Relaxed structures: In0.0625Al0.9375As0.3125P0.6875/GaP on Al0.5625Ga0.4375P(001)

Each layer is strained to the substrate's lattice, and an alloy is one quasirandom cell.

Bulk In0.0625Al0.9375As0.3125P0.6875, strained in its (001) plane (15 Al, 5 As, 1 In and 11 P atoms), relaxed in r2SCAN+rVV10:
32
Lattice="7.7089 0 0 0 7.7089 0 0 0 11.2922" pbc="T T T"
Al 3.857 3.849 0.625
Al 3.895 0.004 0.661
Al 7.707 3.897 0.667
Al 7.667 7.669 0.703
As 1.951 0.001 2.092
P 5.756 0.001 2.096
As 1.943 3.848 2.115
As 5.766 3.848 2.117
Al 5.763 1.872 3.543
Al 5.714 5.83 3.513
Al 1.945 1.909 3.58
Al 1.995 5.792 3.55
P 7.7 1.823 4.889
As 7.701 5.884 4.885
P 3.863 1.923 4.977
P 3.864 5.785 4.98
Al -0.001 0.038 6.407
In 7.703 3.818 6.399
Al 3.86 3.859 6.36
Al 3.855 7.705 6.363
P 5.67 3.861 7.849
P 1.941 7.708 7.763
P 5.768 7.708 7.763
P 2.038 3.861 7.85
Al 5.723 1.912 9.15
Al 1.987 1.907 9.158
Al 1.944 5.807 9.188
Al 5.766 5.801 9.18
P 3.861 1.907 10.575
As 7.704 1.919 10.552
P 3.861 5.802 10.575
P 7.703 5.793 10.551

A superlattice of the two layers (23 Al, 9 As, 24 Ga, 1 In and 39 P atoms), relaxed in r2SCAN:
96
Lattice="7.7089 0 0 0 7.7089 0 0 0 33.2017" pbc="T T T"
Al 3.897 0.01 0.671
Al 7.666 0 0.721
Al 3.857 3.841 0.671
Al 7.705 3.851 0.692
As 1.954 0.01 2.104
P 5.754 0.01 2.111
As 1.936 3.838 2.143
As 5.772 3.839 2.146
Al 5.72 5.834 3.521
Al 1.948 1.905 3.606
Al 5.76 1.868 3.57
Al 1.99 5.796 3.556
P 7.701 1.821 4.909
As 7.701 5.888 4.897
P 3.862 1.922 4.999
P 3.864 5.786 4.982
Al 0 0.038 6.421
In 7.703 3.822 6.412
Al 3.86 3.863 6.37
Al 3.855 7.701 6.372
P 1.943 7.707 7.769
P 5.766 7.707 7.769
P 2.041 3.863 7.861
P 5.666 3.863 7.861
Al 1.991 1.904 9.163
Al 5.719 1.91 9.155
Al 1.947 5.81 9.195
Al 5.761 5.804 9.187
As 7.704 1.918 10.548
P 7.703 5.797 10.546
P 3.861 1.899 10.584
P 3.86 5.813 10.587
Al 3.857 3.85 11.909
Al 7.708 3.9 11.945
Al 3.893 0.006 11.984
Al 7.668 7.669 11.989
As 1.931 0.003 13.403
P 5.776 0.003 13.401
As 1.941 3.852 13.388
As 5.769 3.853 13.389
Al 5.785 1.89 14.826
Al 1.979 5.78 14.841
Al 5.732 5.82 14.801
Al 1.923 1.929 14.866
P 3.864 1.92 16.207
P 7.699 1.923 16.218
P 3.866 5.788 16.232
As 7.699 5.785 16.214
Ga 0 0.04 17.629
Ga 3.856 0.009 17.594
Ga 3.867 3.845 17.582
Ga 7.698 3.814 17.62
P 1.936 3.843 18.948
P 1.936 0.01 18.964
P 5.774 0.01 18.968
P 5.773 3.843 18.969
Ga 1.938 1.931 20.326
Ga 5.772 1.926 20.334
Ga 1.929 5.778 20.304
Ga 5.781 5.782 20.312
P 0.002 1.928 21.673
P 3.853 1.928 21.692
P 0.002 5.78 21.665
P 3.853 5.78 21.669
Ga 0.001 3.856 23.029
Ga 3.854 3.86 23.036
Ga 0.001 7.707 23.027
Ga 3.854 7.703 23.034
P 1.926 3.856 24.388
P 5.783 3.856 24.388
P 1.926 7.706 24.387
P 5.783 7.706 24.387
Ga 1.928 1.926 25.741
Ga 5.781 1.927 25.743
Ga 1.927 5.781 25.744
Ga 5.782 5.781 25.746
P 0.002 1.926 27.097
P 3.853 1.927 27.1
P 0.002 5.78 27.097
P 3.853 5.78 27.102
Ga 0.005 3.855 28.452
Ga 3.849 3.853 28.461
Ga 0 7.706 28.451
Ga 3.853 7.708 28.457
P 1.922 3.854 29.823
P 5.786 3.855 29.802
P 1.924 7.706 29.811
P 5.785 7.706 29.806
Ga 1.918 1.917 31.172
Ga 5.79 1.929 31.153
Ga 1.923 5.788 31.179
Ga 5.785 5.777 31.162
P 3.863 1.925 32.507
P 7.699 1.918 32.541
P 3.863 5.78 32.528
P 7.699 5.787 32.545
